Relaxed structures: P42/mnm MgSb2O6(001) on P42/mnm TiO2(100)

2 cells of MgSb2O6(001) on 3 of TiO2(100), with [100] along [010]; the film is strained by −1.4% and −4.6% in the plane and +2.1% along its normal. The learned potential PET-MAD placed the film on the substrate, for up to three pairs of terminations. DFT then relaxed up to 6 Å on each side of the interface, with the rest of the substrate held and the rest of the film rigid, and the same atoms of each slab alone.

The interface (8 Mg, 96 O, 16 Sb and 24 Ti atoms), relaxed in r2SCAN+rVV10:
144
Lattice="0 4.5875 0 -8.8722 0 0 0 0 50.4" pbc="T T F"
O -5.917 1.715 6.614
O -2.959 1.715 6.614
O -0.002 1.715 6.614
Ti -7.397 2.211 7.588
Ti -4.44 2.211 7.588
Ti -1.482 2.211 7.588
O -8.87 3.413 8.37
O -5.912 3.413 8.37
O -2.955 3.413 8.37
O -7.392 1.005 8.957
O -4.435 1.005 8.957
O -1.478 1.005 8.957
Ti -5.925 4.555 9.83
Ti -2.967 4.555 9.83
Ti -0.01 4.555 9.83
O -7.394 3.74 10.725
O -4.437 3.74 10.725
O -1.479 3.74 10.725
O -5.914 1.45 11.239
O -2.957 1.45 11.239
O 0.001 1.45 11.239
Ti -7.394 2.294 12.144
Ti -4.436 2.294 12.144
Ti -1.479 2.294 12.144
O -5.915 3.192 13.042
O -2.957 3.192 13.042
O 0 3.192 13.042
O -7.394 0.898 13.54
O -4.436 0.898 13.54
O -1.479 0.898 13.54
Ti -5.915 0 14.437
Ti -2.957 0 14.437
Ti 0 0 14.437
O -7.394 3.689 15.335
O -4.436 3.689 15.335
O -1.479 3.689 15.335
O -5.915 1.396 15.833
O -2.957 1.396 15.833
O 0 1.396 15.833
Ti -7.394 2.294 16.731
Ti -4.436 2.294 16.731
Ti -1.479 2.294 16.731
O -5.915 3.192 17.629
O -2.957 3.192 17.629
O 0 3.192 17.629
O -7.394 0.898 18.127
O -4.436 0.898 18.127
O -1.479 0.898 18.127
Ti -5.915 0 19.025
Ti -2.957 0 19.025
Ti 0 0 19.025
O -7.394 3.658 19.862
O -4.423 3.685 19.902
O -1.492 3.673 19.898
O -5.891 1.349 20.482
O -2.969 1.39 20.478
O -0.018 1.352 20.466
Ti -1.514 2.203 21.292
Ti -7.296 2.31 21.272
Ti -4.446 2.43 21.426
O -8.863 3.317 22.052
O -5.936 3.294 22.08
O -2.954 3.293 22.227
O -7.436 1.1 22.843
O -1.468 1.035 22.859
O -4.367 1.14 22.954
Ti -0.016 4.522 23.343
Ti -3.1 4.471 23.783
Ti -5.911 0.436 23.886
O -1.382 3.552 24.307
O -7.288 3.701 24.329
O -4.655 3.766 24.379
O -6.044 1.476 25.43
O -2.891 0.155 25.797
O -0.277 1.942 26.085
Sb -7.175 2.913 26.144
Sb -1.499 3.435 26.287
O -8.484 4.295 26.39
Mg -4.174 0.718 27.433
O -5.807 3.917 27.406
O -2.806 2.326 27.527
Mg -8.813 0.904 27.859
O -7.306 2.038 27.875
O -1.418 4.296 28.024
O -5.077 1.791 29.247
Sb -6.473 3.15 29.232
Sb -2.209 3.118 29.319
O -3.632 4.444 29.291
O -0.748 1.849 29.4
O -7.905 4.464 29.355
O -7.347 2.184 30.779
O -3 2.203 30.85
O -5.707 4.044 30.819
O -1.321 4.092 30.822
Sb -8.762 0.839 30.873
Sb -4.367 0.84 30.857
O -5.228 1.694 32.432
O -0.791 1.694 32.432
Mg -6.563 3.133 32.433
Mg -2.127 3.133 32.433
O -7.899 4.572 32.433
O -3.463 4.572 32.433
Sb -8.782 0.839 33.998
Sb -4.345 0.839 33.998
O -7.457 2.259 34.052
O -3.021 2.259 34.052
O -5.67 4.007 34.052
O -1.234 4.007 34.052
O -5.238 1.713 35.539
O -0.802 1.713 35.539
O -7.889 4.553 35.539
O -3.453 4.553 35.539
Sb -6.563 3.133 35.592
Sb -2.127 3.133 35.592
Mg -8.781 0.84 37.157
Mg -4.345 0.84 37.157
O -7.446 2.275 37.158
O -3.01 2.275 37.158
O -5.68 3.991 37.158
O -1.244 3.991 37.158
Sb -6.563 3.132 38.738
Sb -2.127 3.132 38.738
O -5.241 1.713 38.754
O -0.805 1.713 38.754
O -7.883 4.554 38.753
O -3.447 4.554 38.753
Sb -8.78 0.838 40.269
Sb -4.344 0.838 40.269
O -7.457 2.26 40.284
O -3.021 2.26 40.284
O -5.672 4.005 40.285
O -1.236 4.005 40.285
O -5.245 1.724 41.821
O -0.809 1.724 41.821
O -7.882 4.541 41.822
O -3.446 4.541 41.822
Mg -6.563 3.132 42.112
Mg -2.127 3.132 42.112
Sb -8.782 0.839 43.319
Sb -4.346 0.839 43.319
O -7.523 2.126 43.768
O -3.087 2.126 43.768
O -5.601 4.136 43.77
O -1.165 4.136 43.77

The strained slab of P42/mnm MgSb2O6(001) alone (8 Mg, 48 O and 16 Sb atoms), relaxed in r2SCAN+rVV10:
72
Lattice="0 4.5875 0 -8.8722 0 0 0 0 32" pbc="T T F"
O -5.318 1.845 7.032
O -0.882 1.845 7.031
O -7.818 4.411 7.031
O -3.383 4.411 7.031
Sb -6.568 3.128 7.482
Sb -2.132 3.128 7.482
Mg -8.786 0.834 8.7
Mg -4.35 0.835 8.701
O -7.464 2.244 8.974
O -3.028 2.244 8.974
O -5.672 4.012 8.974
O -1.237 4.012 8.974
O -5.242 1.712 10.518
O -0.806 1.712 10.518
Sb -6.568 3.128 10.534
Sb -2.132 3.128 10.534
O -7.894 4.545 10.518
O -3.458 4.545 10.518
O -7.467 2.252 12.04
O -3.031 2.252 12.04
O -5.67 4.004 12.04
O -1.234 4.005 12.04
Sb -8.786 0.835 12.06
Sb -4.35 0.835 12.06
O -5.233 1.69 13.636
O -0.797 1.69 13.636
Mg -6.569 3.129 13.637
Mg -2.132 3.129 13.637
O -7.904 4.568 13.638
O -3.468 4.568 13.638
Sb -8.787 0.835 15.203
Sb -4.351 0.835 15.203
O -7.462 2.255 15.256
O -3.026 2.255 15.256
O -5.676 4.003 15.256
O -1.24 4.003 15.256
O -5.243 1.709 16.743
O -0.807 1.709 16.743
O -7.894 4.549 16.743
O -3.458 4.549 16.743
Sb -6.569 3.129 16.797
Sb -2.133 3.129 16.797
Mg -8.787 0.835 18.362
Mg -4.351 0.835 18.362
O -7.452 2.271 18.362
O -3.016 2.271 18.362
O -5.686 3.987 18.362
O -1.25 3.987 18.362
Sb -6.568 3.128 19.942
Sb -2.132 3.128 19.942
O -5.247 1.709 19.958
O -0.811 1.709 19.958
O -7.888 4.55 19.958
O -3.452 4.55 19.958
Sb -8.786 0.834 21.473
Sb -4.35 0.834 21.473
O -7.462 2.256 21.488
O -3.026 2.256 21.488
O -5.677 4.001 21.489
O -1.241 4.001 21.489
O -5.251 1.719 23.026
O -0.815 1.719 23.026
O -7.887 4.537 23.026
O -3.451 4.537 23.026
Mg -6.569 3.128 23.316
Mg -2.133 3.128 23.316
Sb -8.787 0.834 24.523
Sb -4.351 0.834 24.523
O -7.528 2.121 24.972
O -3.092 2.121 24.972
O -5.607 4.131 24.974
O -1.171 4.131 24.974
